Relaxed structures from a DFT study of gaseous In(hmds); name: (bis(trimethylsilyl)amido)indium

They can include metastable forms and fragments. An ion may have rearranged or come apart. Learned potentials proposed many of the starting structures.

The neutral form of In(hmds) (6 C, 18 H, 1 In, 1 N and 2 Si atoms, singlet), relaxed in ωB97X-D3(BJ):
28
pbc="F F F"
In -2.115 -0.797 -2.004
C 1.636 1.468 -1.501
Si -0.054 1.368 -0.693
C 0.055 2.188 0.99
C -1.242 2.368 -1.762
N -0.639 -0.241 -0.605
Si -0.137 -1.44 0.512
C -0.883 -1.185 2.215
C 1.727 -1.517 0.698
C -0.739 -3.114 -0.114
H 1.971 2.515 -1.594
H 2.393 0.922 -0.918
H 1.613 1.029 -2.512
H 0.781 1.673 1.639
H -0.92 2.179 1.503
H 0.381 3.236 0.894
H -0.912 3.417 -1.827
H -1.292 1.99 -2.799
H -2.265 2.37 -1.349
H -0.558 -0.23 2.656
H -1.984 -1.169 2.161
H -0.589 -1.994 2.903
H 2.219 -1.689 -0.273
H 2.019 -2.332 1.379
H 2.126 -0.578 1.114
H -0.418 -3.918 0.568
H -1.841 -3.169 -0.168
H -0.335 -3.349 -1.113

The cation of In(hmds) (6 C, 18 H, 1 In, 1 N and 2 Si atoms, charge +1, doublet), relaxed in ωB97X-D3(BJ):
28
pbc="F F F"
In -2.252 -0.825 -2.082
C 1.604 1.348 -1.602
Si -0.001 1.468 -0.665
C 0.186 2.207 1.028
C -1.301 2.363 -1.666
N -0.575 -0.212 -0.537
Si -0.075 -1.497 0.588
C -1.034 -1.143 2.146
C 1.765 -1.466 0.834
C -0.636 -3.096 -0.2
H 1.956 2.37 -1.821
H 2.383 0.84 -1.017
H 1.489 0.824 -2.564
H 0.931 1.669 1.633
H -0.769 2.218 1.576
H 0.526 3.251 0.931
H -1.052 3.434 -1.746
H -1.368 1.986 -2.701
H -2.299 2.306 -1.2
H -0.706 -0.21 2.626
H -2.118 -1.081 1.965
H -0.862 -1.969 2.855
H 2.305 -1.632 -0.11
H 2.051 -2.275 1.526
H 2.108 -0.517 1.272
H -0.31 -3.956 0.406
H -1.736 -3.168 -0.269
H -0.207 -3.238 -1.207

The anion of In(hmds) (6 C, 18 H, 1 In, 1 N and 2 Si atoms, charge -1, doublet), relaxed in ωB97X-D3(BJ):
28
pbc="F F F"
In -2.257 -0.851 -2.144
C 1.611 1.457 -1.591
Si -0.061 1.329 -0.719
C 0.164 2.167 0.965
C -1.249 2.428 -1.692
N -0.651 -0.245 -0.618
Si -0.177 -1.419 0.494
C -0.975 -1.218 2.195
C 1.693 -1.467 0.798
C -0.65 -3.143 -0.111
H 1.941 2.506 -1.697
H 2.388 0.907 -1.035
H 1.54 1.012 -2.597
H 0.892 1.627 1.593
H -0.793 2.196 1.512
H 0.525 3.204 0.846
H -0.88 3.467 -1.741
H -1.365 2.063 -2.727
H -2.246 2.439 -1.222
H -0.679 -0.262 2.659
H -2.073 -1.214 2.091
H -0.693 -2.036 2.881
H 2.231 -1.654 -0.146
H 1.957 -2.268 1.51
H 2.061 -0.514 1.211
H -0.321 -3.919 0.601
H -1.744 -3.235 -0.225
H -0.189 -3.356 -1.09
